Relaxed structures from a DFT study of these cases:
- trichloro(cyclopentadienyl)hafnium adsorbed on a full inhibitor layer of bis(dimethylamino)dimethylsilane (bound by SiMe2(NMe2)2 → SiC4H12N* + C2H6N*; 1.3 per nm²) on bare W(110)
- the reaction HfCpCl3 → Hf(C5H5)Cl2* + Cl* (HfCpCl3 = trichloro(cyclopentadienyl)hafnium) at a full inhibitor layer of bis(dimethylamino)dimethylsilane (bound by SiMe2(NMe2)2 → SiC4H12N* + C2H6N*; 1.3 per nm²) on bare W(110)
- the reaction HfCpCl3 → C5H4Cl3Hf* + H* (by C-H scission; HfCpCl3 = trichloro(cyclopentadienyl)hafnium) at a full inhibitor layer of bis(dimethylamino)dimethylsilane (bound by SiMe2(NMe2)2 → SiC4H12N* + C2H6N*; 1.3 per nm²) on bare W(110)
- the reaction [C2H6N]* + HfCpCl3 → Cl* + [C2H6N]Hf(C5H5)Cl2 (HfCpCl3 = trichloro(cyclopentadienyl)hafnium) at a full inhibitor layer of bis(dimethylamino)dimethylsilane (bound by SiMe2(NMe2)2 → SiC4H12N* + C2H6N*; 1.3 per nm²) on bare W(110)
- trichloro(cyclopentadienyl)hafnium adsorbed on a full inhibitor layer of bis(dimethylamino)dimethylsilane (bound by SiMe2(NMe2)2 → SiC4H12N* + C2H6N*; 1.3 per nm²), less one molecule per cell, on bare W(110)
- the reaction HfCpCl3 → Hf(C5H5)Cl2* + Cl* (HfCpCl3 = trichloro(cyclopentadienyl)hafnium) at a full inhibitor layer of bis(dimethylamino)dimethylsilane (bound by SiMe2(NMe2)2 → SiC4H12N* + C2H6N*; 1.3 per nm²), less one molecule per cell, on bare W(110)

They can include metastable forms and reference structures, such as a clean host or a free molecule. Learned potentials proposed many of the starting structures, and made any amorphous part.

A slab (C17Cl3H41HfN4Si2W84), relaxed in r2SCAN+rVV10 with the first 42 atoms held:
152
Lattice="12.9382 0 0 -5.9863 11.47 0 0 0 30" pbc="T T F"
W 3.862 0.273 6
W 11.586 0.819 6
W 6.373 1.365 6
W 1.159 1.912 6
W 8.883 2.458 6
W 3.669 3.004 6
W -1.545 3.55 6
W 6.179 4.096 6
W 0.965 4.643 6
W 8.69 5.189 6
W 3.476 5.735 6
W -1.738 6.281 6
W 5.986 6.827 6
W 0.772 7.374 6
W 8.497 7.92 6
W 3.283 8.466 6
W -1.931 9.012 6
W 5.793 9.558 6
W 0.579 10.104 6
W -4.635 10.651 6
W 3.09 11.197 6
W 0 0 8.235
W 7.724 0.546 8.235
W 2.51 1.092 8.235
W 10.235 1.639 8.235
W 5.021 2.185 8.235
W -0.193 2.731 8.235
W 7.531 3.277 8.235
W 2.317 3.823 8.235
W 10.042 4.37 8.235
W 4.828 4.916 8.235
W -0.386 5.462 8.235
W 7.338 6.008 8.235
W 2.124 6.554 8.235
W -3.09 7.101 8.235
W 4.635 7.647 8.235
W -0.579 8.193 8.235
W 7.145 8.739 8.235
W 1.931 9.285 8.235
W -3.283 9.832 8.235
W 4.441 10.378 8.235
W -0.772 10.924 8.235
W 3.871 0.272 10.448
W -1.543 3.55 10.449
W 11.575 0.797 10.473
W 6.379 1.379 10.495
W 1.151 1.931 10.463
W 8.874 2.442 10.48
W 3.667 2.993 10.48
W 6.183 4.099 10.49
W 0.971 4.644 10.476
W 8.689 5.198 10.483
W 3.469 5.717 10.478
W -1.728 6.298 10.475
W 5.989 6.835 10.46
W 0.787 7.382 10.462
W 8.484 7.909 10.476
W 3.298 8.479 10.468
W -1.931 9.003 10.473
W 5.791 9.556 10.47
W 0.574 10.108 10.475
W -4.639 10.65 10.463
W 3.076 11.189 10.489
W 2.504 1.09 12.635
W 10.238 1.636 12.59
W -0.198 2.698 12.6
W 10.096 4.379 12.581
W 4.789 4.921 12.585
W -0.359 5.455 12.586
W 2.108 6.582 12.613
W 4.644 7.635 12.595
W 7.161 8.71 12.624
W -3.31 9.859 12.594
W -0.794 10.931 12.584
W -5.982 11.462 12.61
W 7.724 0.579 12.742
W 5.003 2.201 12.7
W 7.489 3.311 12.7
W 7.422 6.018 12.707
W -3.044 7.093 12.725
W -0.602 8.223 12.732
W 1.907 9.277 12.656
W 2.293 3.835 12.802
W 4.468 10.374 12.783
N 7.607 4.675 14.45
N -1.841 7.7 14.487
H 7.645 1.422 14.747
H 9.761 4.429 14.7
H -1.069 5.757 14.849
H -2.751 9.622 14.805
Si 3.023 2 14.92
H 5.563 4.77 14.945
Si 2.543 10.358 14.869
H 5.617 2.42 14.962
H 0.288 2.677 15.111
N 2.186 3.649 15.085
N 4.39 10.427 15.052
H 10.582 1.059 15.268
C 8.825 4.651 15.255
H 4.512 8.323 15.304
C 6.534 4.877 15.433
C -1.278 6.688 15.395
C -2.34 8.767 15.366
C 7.879 0.582 15.452
H 0.268 4.412 15.505
H 3.825 4.905 15.532
H 6.037 9.199 15.531
H 12.043 0.124 15.584
C 4.771 2.161 15.627
C 0.827 3.485 15.627
C 10.955 0.134 15.713
C 4.957 9.236 15.711
H 2.242 5.641 15.752
H 8.988 5.606 15.77
C 2.815 4.714 15.877
H 6.596 5.884 15.866
H -0.352 7.05 15.858
H 6.952 0.399 15.996
H 8.757 3.844 15.999
H -3.134 8.387 16.022
H -1.531 9.182 15.984
H 1.196 0.719 16.136
H 8.601 1.036 16.135
H 5.006 1.185 16.054
H 6.596 4.141 16.244
H -1.989 6.424 16.19
H 2.287 8.234 16.217
C 2.253 0.93 16.293
H 0.87 9.279 16.311
C 1.962 9.27 16.315
H -3.205 11.444 16.302
H 4.791 2.902 16.431
H 0.867 3.229 16.693
H 10.721 0.131 16.788
H 4.767 9.268 16.793
H 2.833 4.448 16.944
H 2.386 1.4 17.276
H 2.308 9.673 17.275
Cl 11.046 3.211 17.602
Cl 7.546 2.498 18.628
Cl 8.841 5.971 18.757
Hf 9.433 3.753 19.205
H 11.329 1.621 20.481
H -0.744 4.154 20.611
C 10.763 2.462 20.851
C -1.717 3.803 20.919
H 8.787 1.566 21.346
C 9.426 2.433 21.306
C 10.167 4.599 21.419
C 9.051 3.757 21.646
H -2.747 5.668 21.559
H 8.078 4.07 21.996

A slab (C17Cl3H41HfN4Si2W84), relaxed in r2SCAN+rVV10 with the first 42 atoms held:
152
Lattice="12.9382 0 0 -5.9863 11.47 0 0 0 30" pbc="T T F"
W 3.862 0.273 6
W 11.586 0.819 6
W 6.373 1.365 6
W 1.159 1.912 6
W 8.883 2.458 6
W 3.669 3.004 6
W -1.545 3.55 6
W 6.179 4.096 6
W 0.965 4.643 6
W 8.69 5.189 6
W 3.476 5.735 6
W -1.738 6.281 6
W 5.986 6.827 6
W 0.772 7.374 6
W 8.497 7.92 6
W 3.283 8.466 6
W -1.931 9.012 6
W 5.793 9.558 6
W 0.579 10.104 6
W -4.635 10.651 6
W 3.09 11.197 6
W 0 0 8.235
W 7.724 0.546 8.235
W 2.51 1.092 8.235
W 10.235 1.639 8.235
W 5.021 2.185 8.235
W -0.193 2.731 8.235
W 7.531 3.277 8.235
W 2.317 3.823 8.235
W 10.042 4.37 8.235
W 4.828 4.916 8.235
W -0.386 5.462 8.235
W 7.338 6.008 8.235
W 2.124 6.554 8.235
W -3.09 7.101 8.235
W 4.635 7.647 8.235
W -0.579 8.193 8.235
W 7.145 8.739 8.235
W 1.931 9.285 8.235
W -3.283 9.832 8.235
W 4.441 10.378 8.235
W -0.772 10.924 8.235
W 3.871 0.271 10.447
W -1.543 3.55 10.449
W 11.574 0.797 10.473
W 6.38 1.38 10.497
W 1.151 1.932 10.462
W 8.875 2.444 10.48
W 3.668 2.993 10.48
W 6.183 4.099 10.491
W 0.972 4.644 10.475
W 8.689 5.197 10.485
W 3.47 5.718 10.478
W -1.728 6.297 10.474
W 5.988 6.835 10.461
W 0.787 7.383 10.462
W 8.484 7.909 10.475
W 3.298 8.479 10.47
W -1.932 9.004 10.472
W 5.79 9.556 10.471
W 0.573 10.107 10.474
W -4.64 10.649 10.463
W 3.075 11.19 10.49
W 2.505 1.088 12.633
W 10.235 1.637 12.592
W -0.198 2.697 12.597
W 10.096 4.381 12.583
W 4.79 4.92 12.587
W -0.358 5.456 12.584
W 2.11 6.581 12.612
W 4.645 7.636 12.597
W 7.16 8.711 12.624
W -3.31 9.859 12.592
W -0.795 10.93 12.583
W -5.983 11.461 12.61
W 7.724 0.58 12.734
W 5.004 2.202 12.7
W 7.49 3.31 12.706
W 7.421 6.016 12.71
W -3.045 7.093 12.722
W -0.601 8.226 12.727
W 1.911 9.279 12.657
W 2.294 3.833 12.801
W 4.465 10.374 12.789
N 7.619 4.67 14.455
N -1.837 7.697 14.481
H 9.774 4.402 14.694
H 7.629 1.38 14.81
H -1.067 5.75 14.829
H -2.777 9.601 14.818
Si 3.022 1.984 14.92
Si 2.553 10.344 14.881
H 5.61 2.426 14.969
H 5.579 4.779 14.965
H 0.29 2.637 15.101
N 2.175 3.63 15.085
N 4.398 10.45 15.058
H 10.53 1.09 15.261
C 8.846 4.652 15.253
H 4.575 8.352 15.327
C 6.555 4.871 15.447
C -1.258 6.686 15.374
C -2.326 8.762 15.37
C 7.855 0.537 15.508
H 0.243 4.373 15.473
H 3.814 4.881 15.547
H 6.075 9.267 15.548
H 12.025 0.199 15.551
C 4.766 2.161 15.633
C 0.815 3.456 15.614
C 10.941 0.177 15.703
H 2.234 5.626 15.741
H 9.022 5.619 15.738
C 4.995 9.278 15.729
H -0.319 7.049 15.812
C 2.798 4.695 15.88
H 6.63 5.872 15.891
H 6.916 0.319 16.016
H 8.782 3.871 16.023
H -1.501 9.201 15.952
H 1.204 0.678 16.124
H 5.007 1.186 16.058
H 2.336 8.162 16.139
H -3.087 8.372 16.058
H 8.55 0.982 16.226
H 6.616 4.125 16.25
H -1.955 6.426 16.185
C 2.255 0.909 16.29
H 0.9 9.178 16.274
C 1.993 9.187 16.283
H -3.186 11.433 16.31
H 4.778 2.901 16.437
H 0.841 3.206 16.683
H 10.73 0.174 16.782
H 4.804 9.315 16.809
H 2.804 4.434 16.949
H 2.369 1.384 17.273
H 2.329 9.549 17.262
H 0.451 5.595 17.509
Cl 11.023 3.349 17.743
H -0.923 7.782 18.237
C 0.161 5.859 18.514
Cl 9.121 6.417 18.625
C -0.561 7.01 18.899
Hf -2.042 5.066 19.33
H 0.913 4.132 19.706
C 0.406 5.085 19.677
C -0.766 6.949 20.3
C -0.158 5.766 20.782
H -1.312 7.67 20.891
Cl 10.078 4.006 21.244
H -0.16 5.423 21.804

A slab (C12H36N4Si2W84), relaxed in r2SCAN+rVV10 with the first 42 atoms held:
138
Lattice="12.9382 0 0 -5.9863 11.47 0 0 0 25" pbc="T T F"
W 3.862 0.273 6
W 11.586 0.819 6
W 6.373 1.365 6
W 1.159 1.912 6
W 8.883 2.458 6
W 3.669 3.004 6
W -1.545 3.55 6
W 6.179 4.096 6
W 0.965 4.643 6
W 8.69 5.189 6
W 3.476 5.735 6
W -1.738 6.281 6
W 5.986 6.827 6
W 0.772 7.374 6
W 8.497 7.92 6
W 3.283 8.466 6
W -1.931 9.012 6
W 5.793 9.558 6
W 0.579 10.104 6
W -4.635 10.651 6
W 3.09 11.197 6
W 0 0 8.235
W 7.724 0.546 8.235
W 2.51 1.092 8.235
W 10.235 1.639 8.235
W 5.021 2.185 8.235
W -0.193 2.731 8.235
W 7.531 3.277 8.235
W 2.317 3.823 8.235
W 10.042 4.37 8.235
W 4.828 4.916 8.235
W -0.386 5.462 8.235
W 7.338 6.008 8.235
W 2.124 6.554 8.235
W -3.09 7.101 8.235
W 4.635 7.647 8.235
W -0.579 8.193 8.235
W 7.145 8.739 8.235
W 1.931 9.285 8.235
W -3.283 9.832 8.235
W 4.441 10.378 8.235
W -0.772 10.924 8.235
W 3.871 0.271 10.447
W -1.544 3.551 10.449
W 11.574 0.797 10.473
W 6.38 1.38 10.497
W 1.151 1.932 10.462
W 8.874 2.443 10.48
W 3.668 2.993 10.48
W 6.184 4.099 10.492
W 0.972 4.644 10.476
W 8.688 5.197 10.485
W 3.47 5.717 10.479
W -1.728 6.298 10.474
W 5.988 6.835 10.462
W 0.787 7.383 10.461
W 8.484 7.908 10.477
W 3.299 8.479 10.468
W -1.932 9.003 10.472
W 5.79 9.555 10.47
W 0.573 10.107 10.473
W -4.64 10.649 10.463
W 3.075 11.19 10.489
W 2.503 1.09 12.632
W 10.234 1.637 12.593
W -0.2 2.698 12.597
W 10.097 4.381 12.579
W 4.79 4.919 12.589
W -0.358 5.457 12.584
W 2.109 6.58 12.612
W 4.645 7.635 12.596
W 7.16 8.711 12.624
W -3.311 9.86 12.593
W -0.795 10.931 12.581
W 6.954 11.462 12.61
W 7.724 0.58 12.736
W 5.004 2.203 12.697
W 7.495 3.311 12.711
W 7.421 6.016 12.714
W -3.043 7.094 12.725
W -0.601 8.226 12.728
W 1.91 9.277 12.655
W 2.292 3.834 12.803
W 4.464 10.376 12.785
N 7.613 4.673 14.468
N -1.837 7.713 14.484
H 9.77 4.509 14.712
H 7.62 1.381 14.795
H -1.053 5.778 14.846
H -2.751 9.635 14.798
Si 2.993 1.981 14.93
Si 2.546 10.338 14.879
H 5.578 2.405 14.984
H 5.565 4.731 14.957
H 0.259 2.654 15.076
N 2.153 3.63 15.087
N 4.393 10.452 15.053
H 10.511 1.09 15.255
C 8.833 4.678 15.278
H 4.579 8.355 15.32
C 6.534 4.846 15.448
C -1.267 6.707 15.392
C -2.329 8.786 15.36
H 12.013 0.211 15.544
C 7.839 0.534 15.492
H 0.229 4.392 15.466
H 6.075 9.277 15.538
C 0.784 3.465 15.604
H 3.789 4.883 15.552
C 10.929 0.181 15.698
C 4.734 2.145 15.65
C 4.996 9.283 15.721
H 2.205 5.619 15.763
H 8.96 5.639 15.793
C 2.776 4.691 15.89
H 6.58 5.847 15.896
H -0.344 7.073 15.855
H 6.894 0.312 15.987
H 8.797 3.87 16.024
H -3.113 8.409 16.028
H -1.513 9.209 15.964
H 1.16 0.685 16.118
H 4.969 1.166 16.071
H 8.524 0.976 16.221
H 6.602 4.097 16.247
H -1.977 6.44 16.187
H 2.344 8.18 16.172
C 2.211 0.909 16.293
H 0.909 9.194 16.313
C 2.001 9.206 16.302
H -3.238 11.428 16.317
H 4.753 2.881 16.459
H 0.798 3.207 16.671
H 10.72 0.173 16.777
H 4.807 9.318 16.802
H 2.785 4.421 16.955
H 2.32 1.383 17.277
H 2.351 9.586 17.27

A slab (C17Cl3H41HfN4Si2W84), relaxed in r2SCAN+rVV10 with the first 42 atoms held:
152
Lattice="12.9382 0 0 -5.9863 11.47 0 0 0 30" pbc="T T F"
W 3.862 0.273 6
W 11.586 0.819 6
W 6.373 1.365 6
W 1.159 1.912 6
W 8.883 2.458 6
W 3.669 3.004 6
W -1.545 3.55 6
W 6.179 4.096 6
W 0.965 4.643 6
W 8.69 5.189 6
W 3.476 5.735 6
W -1.738 6.281 6
W 5.986 6.827 6
W 0.772 7.374 6
W 8.497 7.92 6
W 3.283 8.466 6
W -1.931 9.012 6
W 5.793 9.558 6
W 0.579 10.104 6
W -4.635 10.651 6
W 3.09 11.197 6
W 0 0 8.235
W 7.724 0.546 8.235
W 2.51 1.092 8.235
W 10.235 1.639 8.235
W 5.021 2.185 8.235
W -0.193 2.731 8.235
W 7.531 3.277 8.235
W 2.317 3.823 8.235
W 10.042 4.37 8.235
W 4.828 4.916 8.235
W -0.386 5.462 8.235
W 7.338 6.008 8.235
W 2.124 6.554 8.235
W -3.09 7.101 8.235
W 4.635 7.647 8.235
W -0.579 8.193 8.235
W 7.145 8.739 8.235
W 1.931 9.285 8.235
W -3.283 9.832 8.235
W 4.441 10.378 8.235
W -0.772 10.924 8.235
W 3.87 0.265 10.442
W -1.541 3.551 10.45
W 11.569 0.802 10.469
W 6.384 1.382 10.491
W 1.143 1.928 10.465
W 8.874 2.443 10.476
W 3.668 2.995 10.48
W 6.186 4.102 10.486
W 0.975 4.646 10.473
W 8.69 5.196 10.48
W 3.472 5.719 10.478
W -1.729 6.298 10.473
W 5.99 6.839 10.462
W 0.785 7.383 10.46
W 8.486 7.914 10.483
W 3.298 8.478 10.467
W -1.929 9.002 10.469
W 5.793 9.566 10.486
W 0.568 10.109 10.471
W -4.638 10.651 10.478
W 3.074 11.191 10.491
W 2.532 1.134 12.643
W 10.235 1.628 12.592
W -0.192 2.693 12.602
W 10.094 4.358 12.573
W 4.798 4.921 12.59
W -0.346 5.456 12.579
W 2.114 6.59 12.615
W 4.637 7.644 12.6
W 1.883 9.276 12.645
W -3.296 9.891 12.606
W -0.819 10.926 12.584
W -0.005 0.021 12.652
W 7.713 0.589 12.734
W 5.017 2.211 12.665
W 7.502 3.32 12.711
W 7.436 6.014 12.711
W -3.023 7.074 12.707
W -0.599 8.212 12.732
W 7.129 8.649 12.651
W 2.296 3.85 12.796
W 4.439 10.381 12.782
N 7.588 4.688 14.475
N -1.734 7.569 14.497
Cl -5.029 10.012 14.552
H 7.643 1.475 14.746
H 9.728 4.527 14.739
H -1.041 5.556 14.672
Si 3.04 2.026 14.869
H 5.528 4.757 14.931
Si 2.458 10.383 14.855
H -2.334 9.532 15.03
H 5.575 2.431 15.091
H 0.277 2.575 15.102
N 2.139 3.605 15.13
N 4.29 10.355 15.091
C 8.794 4.701 15.305
C -1.165 6.471 15.283
H 4.213 8.246 15.278
H 10.603 0.958 15.385
C 6.492 4.891 15.431
C 7.85 0.629 15.45
H 0.192 4.303 15.517
C -2.15 8.564 15.502
C 0.776 3.394 15.643
H 3.75 4.884 15.609
H 5.798 8.962 15.616
C 4.723 2.166 15.734
H -0.205 6.758 15.727
C 4.725 9.098 15.737
C 10.877 0.002 15.837
H 2.153 5.596 15.802
H 8.916 5.667 15.814
H 6.529 5.905 15.849
H 5.98 11.394 15.798
C 2.736 4.678 15.935
H 6.917 0.471 15.991
H -3.058 8.233 16.024
H 8.591 1.047 16.135
H 8.749 3.9 16.058
H -1.846 6.158 16.088
H 2.905 0.004 16.228
H 1.215 0.757 16.242
H 4.953 1.184 16.153
H 2.017 8.266 16.18
H -1.353 8.7 16.246
H 0.672 9.403 16.21
H 6.547 4.167 16.256
C 1.759 9.321 16.273
C 2.287 0.891 16.39
H 4.703 2.898 16.547
H 0.791 3.134 16.712
H 4.487 9.116 16.808
H 4.575 11.453 16.89
H 2.736 4.413 17.004
H 2.585 1.555 17.218
H 2.083 9.69 17.254
H -1.105 10.567 17.727
Cl 7.658 9.303 17.989
Hf -4.086 11.246 18.5
C -1.671 10.804 18.616
H 4.527 1.551 18.76
C 4.139 0.632 19.174
Cl 0.326 1.354 19.262
H -2.386 8.808 19.313
C -2.325 9.874 19.466
C 3.371 0.505 20.35
C -2.931 10.603 20.526
H 3.034 1.315 20.978
H -3.517 10.186 21.332

A slab (C17Cl3H41HfN4Si2W84), relaxed in r2SCAN+rVV10 with the first 42 atoms held:
152
Lattice="12.9382 0 0 -5.9863 11.47 0 0 0 30" pbc="T T F"
W 3.862 0.273 6
W 11.586 0.819 6
W 6.373 1.365 6
W 1.159 1.912 6
W 8.883 2.458 6
W 3.669 3.004 6
W -1.545 3.55 6
W 6.179 4.096 6
W 0.965 4.643 6
W 8.69 5.189 6
W 3.476 5.735 6
W -1.738 6.281 6
W 5.986 6.827 6
W 0.772 7.374 6
W 8.497 7.92 6
W 3.283 8.466 6
W -1.931 9.012 6
W 5.793 9.558 6
W 0.579 10.104 6
W -4.635 10.651 6
W 3.09 11.197 6
W 0 0 8.235
W 7.724 0.546 8.235
W 2.51 1.092 8.235
W 10.235 1.639 8.235
W 5.021 2.185 8.235
W -0.193 2.731 8.235
W 7.531 3.277 8.235
W 2.317 3.823 8.235
W 10.042 4.37 8.235
W 4.828 4.916 8.235
W -0.386 5.462 8.235
W 7.338 6.008 8.235
W 2.124 6.554 8.235
W -3.09 7.101 8.235
W 4.635 7.647 8.235
W -0.579 8.193 8.235
W 7.145 8.739 8.235
W 1.931 9.285 8.235
W -3.283 9.832 8.235
W 4.441 10.378 8.235
W -0.772 10.924 8.235
W -4.636 10.659 10.449
W 3.879 0.267 10.451
W 11.574 0.81 10.462
W 6.379 1.358 10.47
W 1.159 1.938 10.455
W 8.897 2.475 10.485
W 3.673 3.001 10.501
W -1.545 3.553 10.465
W 6.172 4.096 10.486
W 0.966 4.64 10.464
W 8.697 5.201 10.469
W 3.461 5.712 10.484
W -1.75 6.269 10.497
W 5.97 6.825 10.451
W 0.78 7.388 10.485
W 8.494 7.91 10.468
W 3.288 8.487 10.491
W -1.94 8.999 10.451
W 5.789 9.557 10.455
W 0.582 10.086 10.49
W 3.074 11.175 10.51
W 0.034 0.01 12.56
W 2.505 1.075 12.63
W 10.254 1.653 12.593
W -0.168 2.738 12.579
W 7.532 3.235 12.571
W -0.362 5.445 12.608
W 7.26 6.072 12.647
W 2.155 6.517 12.585
W 4.609 7.685 12.58
W 7.124 8.767 12.579
W -3.292 9.84 12.577
W -0.784 10.931 12.572
W 7.724 0.534 12.685
W 5.032 2.161 12.704
W 4.87 4.893 12.707
W -3.117 7.133 12.693
W -0.558 8.154 12.673
W 2.357 3.801 12.831
W 10.058 4.362 12.843
W 4.454 10.395 12.796
W 1.935 9.303 12.877
H 8.893 5.748 13.633
N 6.13 5.526 14.435
N 0.416 8.599 14.513
H 7.172 3.694 14.747
H 1.104 6.615 14.799
H -0.405 10.536 14.848
H 10.276 1.544 14.896
Si 3.138 1.888 14.906
H 5.764 2.138 14.875
H 4.936 7.239 14.855
H 7.778 1.288 14.97
N 4.718 10.925 14.972
H 11.991 1.113 15.148
N 2.505 3.6 15.128
C 10.277 4.282 15.091
Si 2.918 10.415 15.067
H -0.796 5.463 15.229
H 0.479 3.016 15.332
C 6.86 4.608 15.282
C 5.727 6.627 15.32
H 6.697 10.285 15.323
C 10.96 0.831 15.388
H 4.365 4.514 15.395
C 0.787 7.484 15.395
Cl -3.405 7.634 15.425
C -0.288 9.57 15.367
C 4.919 1.899 15.548
H 7.773 5.095 15.64
H 6.578 7.269 15.57
H 5.467 9.044 15.567
H -1.274 9.193 15.648
C 8.017 0.496 15.704
C -1.495 4.806 15.728
H 2.985 5.553 15.749
C 5.689 10.092 15.709
C 1.228 3.628 15.838
C 3.378 4.537 15.84
H 5.102 0.883 15.899
H 0.88 4.654 15.861
H -0.073 7.177 16.003
H 8.672 3.074 16.087
H 1.597 7.751 16.071
H 7.078 0.204 16.168
H 1.232 0.788 16.156
C 9.613 3.593 16.161
H 6.296 4.287 16.166
H -3.286 11.288 16.157
C 2.317 0.837 16.255
H 5.309 6.241 16.26
H 0.27 9.779 16.286
H 5.014 2.574 16.402
H 8.627 0.975 16.474
H 10.802 0.956 16.468
H 3.491 8.48 16.66
C 3.01 9.458 16.715
H 5.67 10.327 16.78
H 1.342 3.273 16.87
H 3.443 4.277 16.906
C -1.375 4.351 17.071
Hf 9.762 5.909 17.069
H 2.033 9.33 17.179
H 2.569 1.203 17.258
C 10.399 3.598 17.344
H 3.596 10.078 17.4
H -0.582 4.578 17.767
H 10.134 3.145 18.29
Cl 7.825 5.665 18.393
Cl -1.826 7.149 18.538

A slab (C17Cl3H41HfN4Si2W84), relaxed in r2SCAN+rVV10 with the first 42 atoms held:
152
Lattice="12.9382 0 0 -5.9863 11.47 0 0 0 30" pbc="T T F"
W 3.862 0.273 6
W 11.586 0.819 6
W 6.373 1.365 6
W 1.159 1.912 6
W 8.883 2.458 6
W 3.669 3.004 6
W -1.545 3.55 6
W 6.179 4.096 6
W 0.965 4.643 6
W 8.69 5.189 6
W 3.476 5.735 6
W -1.738 6.281 6
W 5.986 6.827 6
W 0.772 7.374 6
W 8.497 7.92 6
W 3.283 8.466 6
W -1.931 9.012 6
W 5.793 9.558 6
W 0.579 10.104 6
W -4.635 10.651 6
W 3.09 11.197 6
W 0 0 8.235
W 7.724 0.546 8.235
W 2.51 1.092 8.235
W 10.235 1.639 8.235
W 5.021 2.185 8.235
W -0.193 2.731 8.235
W 7.531 3.277 8.235
W 2.317 3.823 8.235
W 10.042 4.37 8.235
W 4.828 4.916 8.235
W -0.386 5.462 8.235
W 7.338 6.008 8.235
W 2.124 6.554 8.235
W -3.09 7.101 8.235
W 4.635 7.647 8.235
W -0.579 8.193 8.235
W 7.145 8.739 8.235
W 1.931 9.285 8.235
W -3.283 9.832 8.235
W 4.441 10.378 8.235
W -0.772 10.924 8.235
W 3.879 0.264 10.448
W -4.637 10.661 10.448
W 11.575 0.813 10.459
W 6.377 1.357 10.467
W 1.16 1.938 10.452
W 8.892 2.474 10.48
W 3.675 3.001 10.499
W -1.545 3.554 10.458
W 6.176 4.1 10.489
W 0.971 4.644 10.465
W 8.697 5.205 10.475
W 3.465 5.715 10.487
W -1.745 6.267 10.495
W 5.98 6.822 10.467
W 0.78 7.389 10.485
W 8.492 7.91 10.472
W 3.289 8.487 10.491
W -1.941 8.994 10.453
W 5.79 9.558 10.456
W 0.584 10.089 10.493
W 3.076 11.178 10.51
W 0.035 0.015 12.562
W 2.512 1.072 12.626
W 10.257 1.665 12.586
W -0.171 2.738 12.574
W 7.537 3.24 12.569
W -0.362 5.448 12.605
W 2.152 6.523 12.588
W 4.606 7.693 12.586
W 7.115 8.774 12.573
W -3.295 9.853 12.588
W -0.789 10.928 12.567
W 7.723 0.549 12.694
W 5.042 2.176 12.686
W 4.858 4.89 12.717
W 7.25 6.082 12.697
W -3.111 7.167 12.693
W -0.551 8.147 12.683
W 2.357 3.804 12.824
W 10.063 4.381 12.82
W 4.452 10.404 12.792
W 1.927 9.312 12.868
H 8.322 4.66 13.581
N 6.042 5.576 14.486
N 0.441 8.598 14.519
H 1.12 6.612 14.79
H 4.835 7.325 14.788
H 7.68 1.342 14.853
H 10.251 1.591 14.867
Si 3.053 1.841 14.941
H -0.476 10.493 14.853
H 5.648 2.118 14.977
H 6.938 3.715 14.951
C 10.33 4.461 15.044
Si 2.882 10.47 15.044
N 4.682 10.969 14.97
N 2.416 3.562 15.11
H 11.957 1.151 15.155
H 0.383 2.964 15.232
Cl -3.766 7.519 15.24
H -0.868 5.807 15.263
C 5.577 6.696 15.312
C 10.921 0.876 15.379
H 4.257 4.485 15.44
C 6.68 4.665 15.427
C 0.929 7.517 15.389
C -0.305 9.537 15.375
H 6.653 10.33 15.358
C 7.951 0.567 15.602
C 4.809 1.856 15.643
H 6.41 7.326 15.636
H 5.419 9.093 15.588
C 1.103 3.606 15.748
H 0.743 4.626 15.701
C -1.509 5.067 15.724
H -1.275 9.114 15.653
C 5.639 10.141 15.729
H 7.613 5.113 15.796
H 2.861 5.511 15.766
C 3.259 4.498 15.858
H 1.851 7.79 15.896
H 4.994 0.831 15.968
H 8.786 3.122 15.953
H 7.022 0.267 16.079
C 9.687 3.701 16.079
H 1.098 0.78 16.159
H 5.062 6.331 16.211
H 0.182 7.259 16.15
H -3.426 11.274 16.229
C 2.179 0.828 16.288
H 6.064 4.465 16.31
H 0.237 9.779 16.295
H 8.552 1.089 16.35
H 10.742 1.01 16.455
H 4.893 2.508 16.517
H 1.16 3.296 16.8
H 3.507 8.676 16.788
C 2.946 9.611 16.752
H 5.6 10.38 16.799
H 3.296 4.228 16.923
Hf 9.638 5.996 17.03
C -1.395 4.594 17.063
H 1.963 9.429 17.182
H 2.4 1.216 17.29
C 10.439 3.738 17.285
H 3.451 10.323 17.416
H -0.64 4.864 17.785
H 10.187 3.239 18.211
Cl -1.999 7.49 18.299
Cl 7.845 5.633 18.521
